Relaxed surfaces of Ga4Pt17Mg3 (P422)

Miller indices refer to the conventional cell with roughly a = 5.5 Å, c = 23.5 Å. A slab's termination, or an adsorbate's site, needn't be the most stable one. Unless it was free, the lattice is the bulk crystal's, which may come from another functional.

A (001) slab (8 Ga, 6 Mg and 34 Pt atoms), relaxed in r2SCAN with the first 24 atoms held:
48
Lattice="5.5684 0 0 0 5.5684 0 0 0 35.749" pbc="T T F"
Pt 1.674 1.107 13.127
Pt 4.462 1.674 13.127
Pt 1.107 3.895 13.127
Pt 3.895 4.462 13.127
Pt 0 0 15.039
Pt 2.784 2.784 15.018
Ga 2.784 0 15.181
Ga 0 2.784 15.181
Pt 1.374 1.396 17.016
Pt 4.173 1.374 17.016
Pt 1.396 4.194 17.016
Pt 4.194 4.173 17.016
Ga 0 0 18.915
Mg 2.784 0 18.942
Mg 0 2.784 18.942
Pt 2.784 2.784 18.926
Pt 1.381 1.381 20.824
Pt 4.187 1.381 20.824
Pt 1.381 4.187 20.824
Pt 4.187 4.187 20.824
Pt 0 0 22.803
Mg 2.784 0 22.803
Mg 0 2.784 22.803
Pt 2.784 2.784 22.803
Pt 0 0 7.352
Ga 2.784 0 7.381
Ga 0 2.784 7.381
Pt 2.784 2.784 7.354
Pt 4.126 1.342 9.273
Pt 1.342 1.442 9.273
Pt 4.227 4.126 9.273
Pt 1.442 4.227 9.273
Ga 2.784 0 11.11
Ga 0 2.784 11.11
Pt 0 0 11.218
Pt 2.784 2.784 11.22
Pt 1.379 1.378 24.782
Pt 4.19 1.379 24.782
Pt 1.378 4.19 24.782
Pt 4.19 4.19 24.782
Ga 0 0 26.738
Mg 2.784 0 26.678
Mg 0 2.784 26.678
Pt 2.784 2.784 26.661
Pt 1.371 1.37 28.492
Pt 4.198 1.371 28.492
Pt 1.37 4.198 28.492
Pt 4.198 4.198 28.492

A (101) slab (16 Ga, 12 Mg and 68 Pt atoms), relaxed in r2SCAN with the first 33 atoms held:
96
Lattice="5.5684 0 0 0 23.9213 0 0 0 24.5367" pbc="T T F"
Pt 1.674 20.465 10.499
Pt 0 2.466 10.779
Ga 2.784 2.604 10.812
Pt 1.381 8.414 10.782
Pt 4.187 8.414 10.782
Mg 0 14.42 10.777
Pt 2.784 14.435 10.781
Pt 4.462 20.333 11.05
Pt 3.895 0.349 11.41
Ga 0 6.236 11.681
Mg 2.784 6.261 11.687
Pt 1.381 12.262 11.703
Pt 4.187 12.262 11.704
Ga 0 18.077 11.652
Pt 2.784 18.236 11.691
Pt 1.107 0.217 11.961
Pt 1.396 4.069 12.575
Pt 4.194 4.064 12.596
Pt 0 10.016 12.586
Mg 2.784 10.016 12.586
Pt 1.396 15.963 12.597
Pt 4.194 15.968 12.576
Ga 0 21.977 12.586
Pt 2.784 21.977 12.586
Pt 1.107 19.816 13.211
Pt 2.784 1.797 13.481
Ga 0 1.956 13.52
Pt 1.381 7.771 13.469
Pt 4.187 7.771 13.468
Ga 0 13.797 13.491
Mg 2.784 13.771 13.485
Pt 3.895 19.684 13.762
Pt 4.462 23.621 14.122
Mg 2.783 11.362 7.197
Pt 1.424 5.154 7.341
Pt 1.323 17.093 7.284
Pt 4.094 17.148 7.322
Ga 5.527 23.114 7.332
Pt 4.253 5.041 7.372
Pt 0 11.29 7.351
Pt 2.77 23.215 7.427
Mg 2.748 15.003 7.924
Pt 1.198 21.045 7.915
Ga 5.524 15.088 8.027
Ga 0.177 3.035 8.053
Pt 1.401 9.161 8.111
Pt 4.183 9.164 8.116
Pt 2.768 2.949 8.186
Pt 4.016 20.982 8.238
Ga 2.657 18.895 8.633
Pt 4.495 1 8.688
Mg 0.006 6.95 8.751
Pt 2.805 6.955 8.871
Pt 1.359 13.024 8.864
Pt 4.183 13.03 8.854
Pt 5.543 18.842 9.001
Pt 1.608 0.825 9.271
Mg 0 10.694 9.922
Pt 2.784 10.767 9.87
Pt 4.165 16.623 9.912
Pt 1.39 16.652 9.917
Ga 2.856 22.566 9.909
Pt 1.382 4.792 9.96
Pt 4.196 4.782 9.979
Pt 5.565 22.604 9.951
Mg 0.008 5.61 14.341
Ga 2.764 17.448 14.318
Pt 5.562 17.542 14.342
Pt 2.805 5.562 14.403
Pt 1.374 11.621 14.351
Pt 4.199 11.617 14.351
Pt 1.673 23.404 14.527
Pt 1.387 15.231 15.3
Pt 4.203 15.271 15.313
Pt 5.56 21.306 15.305
Pt 1.407 3.42 15.414
Pt 4.182 3.351 15.443
Pt 2.792 9.231 15.388
Mg 0.008 9.263 15.357
Ga 2.857 21.265 15.547
Pt 1.609 19.163 15.933
Pt 0.089 1.21 16.129
Ga 2.73 1.28 16.174
Pt 1.391 7.013 16.236
Pt 4.201 7.014 16.243
Pt 2.804 13.151 16.186
Pt 4.429 19.046 16.345
Mg 0.006 13.234 16.463
Pt 3.972 23.11 16.783
Ga 0.005 4.99 16.905
Pt 1.38 10.971 16.928
Pt 4.214 10.967 16.932
Ga 0.169 16.964 16.88
Pt 2.784 16.972 16.865
Mg 2.799 4.936 17.107
Pt 1.251 22.929 17.062

A (100) slab (16 Ga, 12 Mg and 68 Pt atoms), relaxed in r2SCAN with the first 40 atoms held:
96
Lattice="5.5684 0 0 0 23.2642 0 0 0 28.241" pbc="T T F"
Pt 1.674 1.956 11.622
Pt 3.895 21.308 11.622
Pt 0 0 12.728
Ga 2.784 0 12.728
Pt 0 3.869 12.728
Ga 2.784 4.011 12.728
Ga 0 7.745 12.728
Mg 2.784 7.771 12.728
Pt 0 11.632 12.728
Mg 2.784 11.632 12.728
Ga 0 15.519 12.728
Mg 2.784 15.493 12.728
Ga 2.784 19.254 12.728
Pt 0 19.396 12.728
Pt 3.895 1.956 13.835
Pt 1.674 21.308 13.835
Pt 1.396 5.846 14.103
Pt 4.194 5.846 14.124
Pt 1.381 9.654 14.11
Pt 4.187 9.654 14.109
Pt 1.381 13.611 14.109
Pt 4.187 13.611 14.11
Pt 1.374 17.418 14.124
Pt 4.173 17.418 14.103
Pt 1.107 1.956 14.402
Pt 4.462 21.308 14.402
Ga 0 0 15.513
Pt 2.784 0 15.513
Pt 2.784 3.847 15.513
Ga 0 4.011 15.513
Mg 0 7.771 15.513
Pt 2.784 7.755 15.513
Mg 0 11.632 15.513
Pt 2.784 11.632 15.513
Mg 0 15.493 15.513
Pt 2.784 15.509 15.513
Ga 0 19.254 15.513
Pt 2.784 19.417 15.513
Pt 4.462 1.956 16.623
Pt 1.107 21.308 16.623
Ga 2.872 23.218 7.4
Pt 0.037 23.215 7.532
Pt 1.747 21.29 8.449
Pt 3.926 1.92 8.461
Pt 1.137 2.022 8.865
Pt 4.514 21.165 8.909
Mg 0.003 7.759 9.842
Ga 5.563 0.001 10.029
Pt 2.83 3.874 9.979
Ga 5.561 3.997 9.955
Mg 0 11.655 9.991
Ga 0.052 19.161 9.979
Pt 2.773 19.342 10.017
Pt 2.788 7.747 10.073
Pt 2.783 11.68 10.145
Pt 2.781 23.252 10.051
Pt 4.455 1.948 11.125
Pt 1.103 21.299 11.098
Pt 1.374 5.812 11.255
Pt 4.205 5.826 11.278
Pt 1.362 9.644 11.293
Pt 4.207 9.649 11.293
Pt 1.388 13.639 11.38
Pt 4.175 13.64 11.38
Pt 1.417 17.423 11.372
Pt 4.184 17.423 11.351
Pt 1.388 5.863 16.854
Pt 4.193 5.862 16.862
Pt 1.376 9.693 16.892
Pt 4.199 9.696 16.889
Pt 1.378 13.593 16.897
Pt 4.196 13.592 16.895
Pt 1.395 17.418 16.873
Pt 4.189 17.427 16.866
Pt 1.672 1.95 17.09
Pt 3.873 21.23 17.131
Pt 0.059 3.811 18.159
Mg 2.786 15.529 18.242
Pt 0.018 19.394 18.209
Ga 2.985 3.714 18.256
Mg 2.802 7.721 18.294
Ga 5.566 15.577 18.319
Ga 2.682 19.372 18.321
Pt 0.006 11.683 18.378
Mg 2.791 11.693 18.397
Ga 0.025 7.633 18.698
Pt 1.462 5.679 19.495
Pt 4.153 5.701 19.508
Pt 1.429 9.585 19.547
Pt 4.174 9.581 19.543
Pt 1.368 17.434 19.613
Pt 4.167 17.476 19.591
Pt 1.365 13.757 19.653
Pt 4.212 13.76 19.65
Pt 2.786 15.606 20.941
Mg 5.558 15.66 21.2

A (103) slab (16 Ga, 12 Mg and 68 Pt atoms), relaxed in r2SCAN with the first 48 atoms held:
96
Lattice="5.5684 0 0 0 28.6406 0 0 0 21.5858" pbc="T T F"
Pt 1.674 13.415 9.418
Pt 4.462 18.214 9.442
Pt 4.194 8.467 9.64
Ga 0 10.767 9.583
Pt 2.784 20.398 9.643
Pt 1.381 27.544 9.646
Pt 4.187 27.544 9.646
Mg 0 1.329 9.661
Pt 2.784 1.329 9.661
Pt 1.381 3.754 9.675
Pt 4.187 3.754 9.675
Ga 0 6.11 9.666
Mg 2.784 6.089 9.651
Pt 1.396 8.454 9.658
Pt 2.784 10.9 9.678
Pt 0 15.649 9.661
Ga 2.784 15.649 9.661
Ga 0 20.531 9.738
Pt 1.396 22.844 9.663
Pt 4.194 22.831 9.681
Ga 0 25.188 9.655
Mg 2.784 25.209 9.67
Pt 4.462 13.084 9.879
Pt 1.674 17.884 9.903
Pt 1.107 11.788 11.683
Pt 3.895 16.593 11.7
Ga 2.784 9.143 11.844
Mg 0 4.465 11.913
Pt 2.784 4.478 11.922
Pt 1.374 6.839 11.908
Pt 4.173 6.851 11.89
Pt 0 9.259 11.927
Ga 0 14.025 11.922
Pt 2.784 14.025 11.922
Pt 0 18.791 11.917
Pt 1.374 21.212 11.937
Mg 0 23.585 11.932
Pt 2.784 23.572 11.922
Pt 1.381 25.933 11.89
Pt 4.187 25.933 11.89
Pt 0 28.345 11.922
Mg 2.784 28.345 11.922
Pt 1.381 2.118 11.954
Pt 4.187 2.117 11.954
Ga 2.784 18.907 12
Pt 4.173 21.199 11.954
Pt 3.895 11.458 12.144
Pt 1.107 16.262 12.161
Mg 5.566 7.821 7.102
Mg 5.555 26.835 7.114
Mg 2.782 2.991 7.315
Ga 2.806 12.396 7.31
Pt 1.073 15.061 7.273
Ga 5.312 17.159 7.254
Pt 3.749 19.864 7.251
Pt 1.36 0.569 7.429
Pt 4.201 0.568 7.43
Pt 2.766 7.733 7.408
Pt 4.18 10.155 7.449
Pt 5.565 12.526 7.433
Ga 2.669 22.128 7.387
Pt 2.775 26.816 7.422
Pt 5.565 2.956 7.453
Pt 1.371 5.424 7.487
Pt 4.193 5.432 7.489
Pt 1.377 10.178 7.452
Pt 2.742 17.239 7.468
Pt 5.545 21.964 7.489
Pt 1.377 24.485 7.482
Pt 4.168 24.459 7.485
Pt 3.838 14.722 7.578
Pt 0.944 19.385 7.655
Pt 1.823 10.274 13.919
Pt 4.517 14.988 13.992
Pt 1.363 5.151 14.145
Pt 4.21 5.215 14.139
Pt 2.777 7.714 14.131
Pt 0.029 12.45 14.108
Pt 2.764 17.187 14.141
Pt 1.436 0.485 14.151
Pt 4.149 0.49 14.154
Ga 0.018 2.812 14.178
Pt 1.408 19.575 14.168
Pt 4.146 19.578 14.169
Ga 5.564 21.863 14.18
Pt 1.358 24.232 14.153
Pt 4.217 24.227 14.155
Pt 2.794 26.717 14.168
Mg 2.803 2.877 14.318
Ga 0.112 7.5 14.25
Pt 4.606 9.777 14.306
Ga 3.019 12.513 14.316
Pt 1.722 14.626 14.308
Ga 5.538 17.332 14.26
Mg 2.779 21.939 14.35
Mg 0.006 26.693 14.313

A (103) slab (16 Ga, 12 Mg and 68 Pt atoms), relaxed in r2SCAN with the first 48 atoms held:
96
Lattice="5.5684 0 0 0 28.6406 0 0 0 21.5858" pbc="T T F"
Mg 5.566 7.821 5.852
Mg 5.555 26.835 5.864
Pt 1.073 15.061 6.023
Ga 5.312 17.159 6.004
Pt 3.749 19.864 6.001
Mg 2.782 2.991 6.065
Ga 2.806 12.396 6.06
Ga 2.669 22.128 6.137
Pt 1.36 0.569 6.179
Pt 4.201 0.568 6.18
Pt 5.565 2.956 6.203
Pt 1.371 5.424 6.237
Pt 4.193 5.432 6.239
Pt 2.766 7.733 6.158
Pt 1.377 10.178 6.202
Pt 4.18 10.155 6.199
Pt 5.565 12.526 6.183
Pt 2.742 17.239 6.218
Pt 5.545 21.964 6.239
Pt 1.377 24.485 6.232
Pt 4.168 24.459 6.235
Pt 2.775 26.816 6.172
Pt 3.838 14.722 6.328
Pt 0.944 19.385 6.405
Pt 1.674 13.415 8.168
Pt 4.462 18.214 8.192
Ga 0 10.767 8.333
Mg 0 1.329 8.411
Pt 2.784 1.329 8.411
Pt 1.381 3.754 8.425
Pt 4.187 3.754 8.425
Ga 0 6.11 8.416
Mg 2.784 6.089 8.401
Pt 1.396 8.454 8.408
Pt 4.194 8.467 8.39
Pt 2.784 10.9 8.428
Pt 0 15.649 8.411
Ga 2.784 15.649 8.411
Pt 2.784 20.398 8.393
Pt 1.396 22.844 8.413
Pt 4.194 22.831 8.431
Ga 0 25.188 8.405
Mg 2.784 25.209 8.42
Pt 1.381 27.544 8.396
Pt 4.187 27.544 8.396
Ga 0 20.531 8.488
Pt 4.462 13.084 8.629
Pt 1.674 17.884 8.653
Pt 1.145 11.81 10.384
Pt 3.931 16.602 10.434
Pt 1.385 6.83 10.609
Pt 4.195 6.855 10.608
Ga 2.817 9.114 10.589
Pt 0.071 9.273 10.605
Pt 2.815 14.04 10.61
Pt 0.009 18.809 10.618
Pt 1.39 25.943 10.617
Pt 4.2 25.94 10.617
Pt 1.399 2.117 10.689
Pt 4.191 2.12 10.694
Mg 0.003 4.468 10.677
Pt 2.796 4.462 10.669
Ga 5.563 14.043 10.676
Ga 2.8 18.92 10.726
Pt 1.399 21.212 10.664
Pt 4.194 21.23 10.685
Mg 0.013 23.585 10.691
Pt 2.792 23.569 10.676
Pt 0.011 28.338 10.651
Mg 2.795 28.329 10.656
Pt 3.881 11.443 10.862
Pt 1.114 16.28 10.875
Pt 1.833 10.282 12.635
Pt 4.501 14.981 12.739
Pt 0.03 12.441 12.809
Pt 1.447 0.481 12.882
Pt 4.159 0.486 12.885
Ga 0.029 2.806 12.919
Pt 1.374 5.154 12.881
Pt 4.214 5.225 12.879
Pt 2.78 7.711 12.85
Pt 2.768 17.187 12.859
Pt 1.41 19.574 12.89
Pt 4.152 19.579 12.884
Ga 0.005 21.856 12.92
Pt 1.368 24.242 12.9
Pt 4.228 24.238 12.899
Pt 2.804 26.714 12.905
Ga 0.123 7.482 12.981
Pt 4.63 9.755 12.988
Ga 3.021 12.525 13.029
Pt 1.711 14.63 13.005
Ga 5.539 17.328 12.983
Mg 2.814 2.874 13.063
Mg 2.787 21.941 13.088
Mg 0.017 26.697 13.054

A (103) slab (16 Ga, 12 Mg and 68 Pt atoms), relaxed in r2SCAN with the first 48 atoms held:
96
Lattice="5.5684 0 0 0 28.6406 0 0 0 21.5858" pbc="T T F"
Mg 2.803 2.877 6.018
Pt 4.606 9.777 6.03
Ga 3.019 12.513 6.02
Pt 1.722 14.626 6.027
Mg 2.779 21.939 5.986
Mg 0.006 26.693 6.023
Ga 0.112 7.5 6.086
Ga 5.538 17.332 6.076
Pt 1.436 0.485 6.185
Pt 4.149 0.49 6.182
Ga 0.018 2.812 6.158
Pt 1.363 5.151 6.191
Pt 4.21 5.215 6.197
Pt 2.777 7.714 6.205
Pt 0.029 12.45 6.228
Pt 2.764 17.187 6.195
Pt 1.408 19.575 6.168
Pt 4.146 19.578 6.167
Ga 5.564 21.863 6.156
Pt 1.358 24.232 6.182
Pt 4.217 24.227 6.181
Pt 2.794 26.717 6.167
Pt 4.517 14.988 6.344
Pt 1.823 10.274 6.417
Pt 3.895 11.458 8.192
Pt 1.107 16.262 8.175
Ga 2.784 18.907 8.336
Pt 1.381 2.118 8.382
Pt 4.187 2.117 8.381
Mg 0 4.465 8.423
Pt 2.784 4.478 8.414
Pt 1.374 6.839 8.428
Pt 4.173 6.851 8.446
Pt 0 9.259 8.409
Ga 0 14.025 8.414
Pt 2.784 14.025 8.414
Pt 0 18.791 8.419
Pt 1.374 21.212 8.399
Pt 4.173 21.199 8.382
Mg 0 23.585 8.404
Pt 2.784 23.572 8.413
Pt 1.381 25.933 8.446
Pt 4.187 25.933 8.446
Pt 0 28.345 8.414
Mg 2.784 28.345 8.414
Ga 2.784 9.143 8.492
Pt 3.895 16.593 8.635
Pt 1.107 11.788 8.653
Pt 4.404 13.108 10.434
Pt 1.648 17.834 10.387
Mg 5.565 1.319 10.65
Pt 1.379 3.75 10.627
Pt 4.179 3.75 10.625
Pt 2.752 10.911 10.6
Pt 5.546 15.641 10.626
Pt 2.717 20.342 10.642
Ga 5.557 20.511 10.564
Pt 1.374 22.824 10.627
Pt 4.157 22.788 10.627
Pt 2.782 1.332 10.668
Mg 2.769 6.092 10.659
Ga 5.553 6.173 10.685
Pt 1.366 8.441 10.674
Pt 4.174 8.436 10.696
Ga 5.516 10.769 10.709
Ga 2.829 15.629 10.701
Mg 2.776 25.18 10.66
Ga 5.556 25.224 10.734
Pt 1.365 27.508 10.69
Pt 4.192 27.507 10.693
Pt 1.646 13.426 10.858
Pt 4.483 18.203 10.885
Pt 0.922 19.352 12.655
Pt 5.555 2.944 12.847
Pt 1.352 5.412 12.822
Pt 4.175 5.419 12.821
Pt 1.355 10.174 12.835
Pt 4.147 10.164 12.843
Pt 3.864 14.726 12.791
Pt 2.738 17.238 12.842
Pt 5.53 21.943 12.809
Pt 4.159 24.429 12.835
Pt 1.366 24.454 12.84
Pt 1.352 0.549 12.884
Pt 4.195 0.548 12.885
Pt 2.74 7.724 12.923
Pt 5.555 12.522 12.852
Ga 2.649 22.122 12.919
Pt 2.767 26.788 12.911
Mg 2.772 2.979 12.996
Ga 2.774 12.413 12.985
Pt 1.094 15.043 13.022
Pt 3.722 19.865 13.038
Ga 5.308 17.125 13.076
Mg 5.539 7.826 13.239
Mg 5.548 26.818 13.254

A (103) slab with CO added as an adsorbate (1 C, 16 Ga, 12 Mg, 1 O and 68 Pt atoms), relaxed in r2SCAN with the first 48 atoms held:
98
Lattice="5.5684 0 0 0 28.6406 0 0 0 21.5858" pbc="T T F"
Mg 2.803 2.877 6.018
Pt 4.606 9.777 6.03
Ga 3.019 12.513 6.02
Pt 1.722 14.626 6.027
Mg 2.779 21.939 5.986
Mg 0.006 26.693 6.023
Ga 0.112 7.5 6.086
Ga 5.538 17.332 6.076
Pt 1.436 0.485 6.185
Pt 4.149 0.49 6.182
Ga 0.018 2.812 6.158
Pt 1.363 5.151 6.191
Pt 4.21 5.215 6.197
Pt 2.777 7.714 6.205
Pt 0.029 12.45 6.228
Pt 2.764 17.187 6.195
Pt 1.408 19.575 6.168
Pt 4.146 19.578 6.167
Ga 5.564 21.863 6.156
Pt 1.358 24.232 6.182
Pt 4.217 24.227 6.181
Pt 2.794 26.717 6.167
Pt 4.517 14.988 6.344
Pt 1.823 10.274 6.417
Pt 3.895 11.458 8.192
Pt 1.107 16.262 8.175
Ga 2.784 18.907 8.336
Pt 1.381 2.118 8.382
Pt 4.187 2.117 8.381
Mg 0 4.465 8.423
Pt 2.784 4.478 8.414
Pt 1.374 6.839 8.428
Pt 4.173 6.851 8.446
Pt 0 9.259 8.409
Ga 0 14.025 8.414
Pt 2.784 14.025 8.414
Pt 0 18.791 8.419
Pt 1.374 21.212 8.399
Pt 4.173 21.199 8.382
Mg 0 23.585 8.404
Pt 2.784 23.572 8.413
Pt 1.381 25.933 8.446
Pt 4.187 25.933 8.446
Pt 0 28.345 8.414
Mg 2.784 28.345 8.414
Ga 2.784 9.143 8.492
Pt 3.895 16.593 8.635
Pt 1.107 11.788 8.653
Pt 4.395 13.116 10.443
Pt 1.655 17.832 10.384
Pt 1.376 3.753 10.632
Pt 4.179 3.751 10.631
Mg 2.771 6.096 10.649
Pt 2.753 10.914 10.598
Pt 5.548 15.646 10.628
Pt 2.722 20.345 10.641
Ga 5.561 20.511 10.558
Pt 1.377 22.826 10.623
Pt 4.159 22.793 10.622
Pt 2.78 1.331 10.698
Mg 5.566 1.327 10.696
Ga 5.555 6.177 10.68
Pt 1.37 8.446 10.671
Pt 4.178 8.438 10.695
Ga 5.513 10.77 10.703
Ga 2.834 15.623 10.707
Mg 2.777 25.183 10.651
Ga 5.559 25.235 10.724
Pt 1.37 27.522 10.69
Pt 4.19 27.52 10.696
Pt 1.633 13.426 10.843
Pt 4.486 18.206 10.883
Pt 0.925 19.355 12.652
Pt 1.355 5.445 12.809
Pt 4.178 5.449 12.81
Pt 1.358 10.195 12.83
Pt 4.151 10.187 12.838
Pt 3.886 14.749 12.804
Pt 2.742 17.247 12.841
Pt 5.529 21.943 12.797
Pt 4.166 24.432 12.828
Pt 1.367 24.451 12.833
Pt 2.749 7.747 12.918
Pt 5.558 12.538 12.856
Ga 2.66 22.129 12.905
Pt 2.766 26.779 12.898
Pt 1.382 0.554 12.982
Pt 4.172 0.553 12.978
Mg 2.771 3.028 12.965
Pt 5.554 3.008 12.951
Ga 2.772 12.441 12.98
Pt 1.126 15.038 13.019
Pt 3.72 19.865 13.04
Ga 5.325 17.119 13.067
Mg 5.546 7.851 13.239
Mg 5.55 26.806 13.221
C 0.001 1.411 14.295
O 5.562 1.421 15.482

A (103) slab with CO added as an adsorbate (1 C, 16 Ga, 12 Mg, 1 O and 68 Pt atoms), relaxed in r2SCAN with the first 48 atoms held:
98
Lattice="5.5684 0 0 0 28.6406 0 0 0 21.5858" pbc="T T F"
Mg 5.566 7.821 5.852
Mg 5.555 26.835 5.864
Pt 1.073 15.061 6.023
Ga 5.312 17.159 6.004
Pt 3.749 19.864 6.001
Mg 2.782 2.991 6.065
Ga 2.806 12.396 6.06
Ga 2.669 22.128 6.137
Pt 1.36 0.569 6.179
Pt 4.201 0.568 6.18
Pt 5.565 2.956 6.203
Pt 1.371 5.424 6.237
Pt 4.193 5.432 6.239
Pt 2.766 7.733 6.158
Pt 1.377 10.178 6.202
Pt 4.18 10.155 6.199
Pt 5.565 12.526 6.183
Pt 2.742 17.239 6.218
Pt 5.545 21.964 6.239
Pt 1.377 24.485 6.232
Pt 4.168 24.459 6.235
Pt 2.775 26.816 6.172
Pt 3.838 14.722 6.328
Pt 0.944 19.385 6.405
Pt 1.674 13.415 8.168
Pt 4.462 18.214 8.192
Ga 0 10.767 8.333
Mg 0 1.329 8.411
Pt 2.784 1.329 8.411
Pt 1.381 3.754 8.425
Pt 4.187 3.754 8.425
Ga 0 6.11 8.416
Mg 2.784 6.089 8.401
Pt 1.396 8.454 8.408
Pt 4.194 8.467 8.39
Pt 2.784 10.9 8.428
Pt 0 15.649 8.411
Ga 2.784 15.649 8.411
Pt 2.784 20.398 8.393
Pt 1.396 22.844 8.413
Pt 4.194 22.831 8.431
Ga 0 25.188 8.405
Mg 2.784 25.209 8.42
Pt 1.381 27.544 8.396
Pt 4.187 27.544 8.396
Ga 0 20.531 8.488
Pt 4.462 13.084 8.629
Pt 1.674 17.884 8.653
Pt 1.11 11.802 10.372
Pt 3.932 16.604 10.433
Pt 1.38 6.819 10.597
Pt 4.187 6.838 10.606
Ga 2.801 9.109 10.576
Pt 2.812 14.032 10.613
Pt 0.003 18.816 10.616
Pt 1.39 25.94 10.616
Pt 4.198 25.936 10.613
Pt 0.01 28.332 10.649
Pt 1.398 2.111 10.686
Pt 4.19 2.111 10.689
Mg 0.001 4.458 10.672
Pt 2.796 4.452 10.661
Pt 5.563 9.251 10.683
Ga 5.548 14.054 10.682
Ga 2.803 18.926 10.724
Pt 1.399 21.212 10.66
Pt 4.195 21.238 10.688
Mg 0.014 23.588 10.688
Pt 2.79 23.568 10.674
Mg 2.794 28.324 10.654
Pt 3.87 11.423 10.887
Pt 1.118 16.287 10.856
Pt 1.811 10.315 12.591
Pt 4.468 15.015 12.743
Pt 2.728 7.708 12.824
Pt 0.025 12.503 12.797
Pt 1.444 0.469 12.879
Pt 4.16 0.473 12.882
Ga 0.028 2.789 12.916
Pt 1.381 5.107 12.876
Pt 4.209 5.192 12.875
Ga 0.105 7.408 12.892
Pt 2.754 17.222 12.85
Pt 1.405 19.598 12.891
Pt 4.157 19.59 12.884
Ga 0.008 21.874 12.924
Pt 1.37 24.238 12.898
Pt 4.227 24.235 12.896
Pt 2.805 26.707 12.899
Ga 2.989 12.593 12.978
Pt 1.678 14.695 13.002
Ga 5.551 17.334 12.978
Mg 2.815 2.841 13.069
Mg 2.79 21.946 13.094
Mg 0.017 26.688 13.052
Pt 4.685 9.746 13.172
C 4.428 9.814 15.005
O 4.316 9.822 16.143

A (103) slab with CO added as an adsorbate (1 C, 16 Ga, 12 Mg, 1 O and 68 Pt atoms), relaxed in r2SCAN with the first 48 atoms held:
98
Lattice="5.5684 0 0 0 28.6406 0 0 0 21.5858" pbc="T T F"
Mg 2.803 2.877 6.018
Pt 4.606 9.777 6.03
Ga 3.019 12.513 6.02
Pt 1.722 14.626 6.027
Mg 2.779 21.939 5.986
Mg 0.006 26.693 6.023
Ga 0.112 7.5 6.086
Ga 5.538 17.332 6.076
Pt 1.436 0.485 6.185
Pt 4.149 0.49 6.182
Ga 0.018 2.812 6.158
Pt 1.363 5.151 6.191
Pt 4.21 5.215 6.197
Pt 2.777 7.714 6.205
Pt 0.029 12.45 6.228
Pt 2.764 17.187 6.195
Pt 1.408 19.575 6.168
Pt 4.146 19.578 6.167
Ga 5.564 21.863 6.156
Pt 1.358 24.232 6.182
Pt 4.217 24.227 6.181
Pt 2.794 26.717 6.167
Pt 4.517 14.988 6.344
Pt 1.823 10.274 6.417
Pt 3.895 11.458 8.192
Pt 1.107 16.262 8.175
Ga 2.784 18.907 8.336
Pt 1.381 2.118 8.382
Pt 4.187 2.117 8.381
Mg 0 4.465 8.423
Pt 2.784 4.478 8.414
Pt 1.374 6.839 8.428
Pt 4.173 6.851 8.446
Pt 0 9.259 8.409
Ga 0 14.025 8.414
Pt 2.784 14.025 8.414
Pt 0 18.791 8.419
Pt 1.374 21.212 8.399
Pt 4.173 21.199 8.382
Mg 0 23.585 8.404
Pt 2.784 23.572 8.413
Pt 1.381 25.933 8.446
Pt 4.187 25.933 8.446
Pt 0 28.345 8.414
Mg 2.784 28.345 8.414
Ga 2.784 9.143 8.492
Pt 3.895 16.593 8.635
Pt 1.107 11.788 8.653
Pt 4.403 13.109 10.434
Pt 1.679 17.863 10.378
Mg 5.564 1.326 10.646
Pt 1.378 3.75 10.624
Pt 4.18 3.751 10.621
Pt 2.756 10.908 10.598
Pt 5.549 15.651 10.626
Ga 5.551 20.52 10.56
Pt 1.386 22.822 10.618
Pt 4.175 22.82 10.613
Pt 2.782 1.339 10.666
Mg 2.769 6.089 10.659
Ga 5.553 6.169 10.692
Pt 1.367 8.442 10.669
Pt 4.176 8.431 10.693
Ga 5.516 10.763 10.708
Ga 2.826 15.631 10.705
Mg 2.775 25.194 10.656
Ga 5.55 25.236 10.721
Pt 1.365 27.519 10.691
Pt 4.195 27.522 10.693
Pt 1.643 13.423 10.843
Pt 2.79 20.382 10.757
Pt 4.485 18.222 10.898
Pt 0.929 19.329 12.621
Pt 5.552 2.954 12.846
Pt 1.351 5.414 12.823
Pt 4.175 5.422 12.823
Pt 1.361 10.162 12.835
Pt 4.145 10.161 12.843
Pt 5.562 12.499 12.843
Pt 3.892 14.707 12.786
Pt 2.743 17.197 12.83
Pt 0.004 21.953 12.784
Pt 4.154 24.448 12.836
Pt 1.345 24.489 12.824
Pt 1.35 0.564 12.876
Pt 4.196 0.563 12.881
Pt 2.743 7.722 12.916
Ga 2.677 22.21 12.866
Pt 2.768 26.804 12.909
Mg 2.77 2.991 12.995
Ga 2.768 12.413 12.978
Pt 1.127 14.989 13.017
Ga 5.338 17.07 13.019
Mg 5.54 7.823 13.237
Pt 3.651 19.887 13.243
Mg 5.546 26.845 13.251
C 3.943 19.82 15.068
O 4.082 19.813 16.203
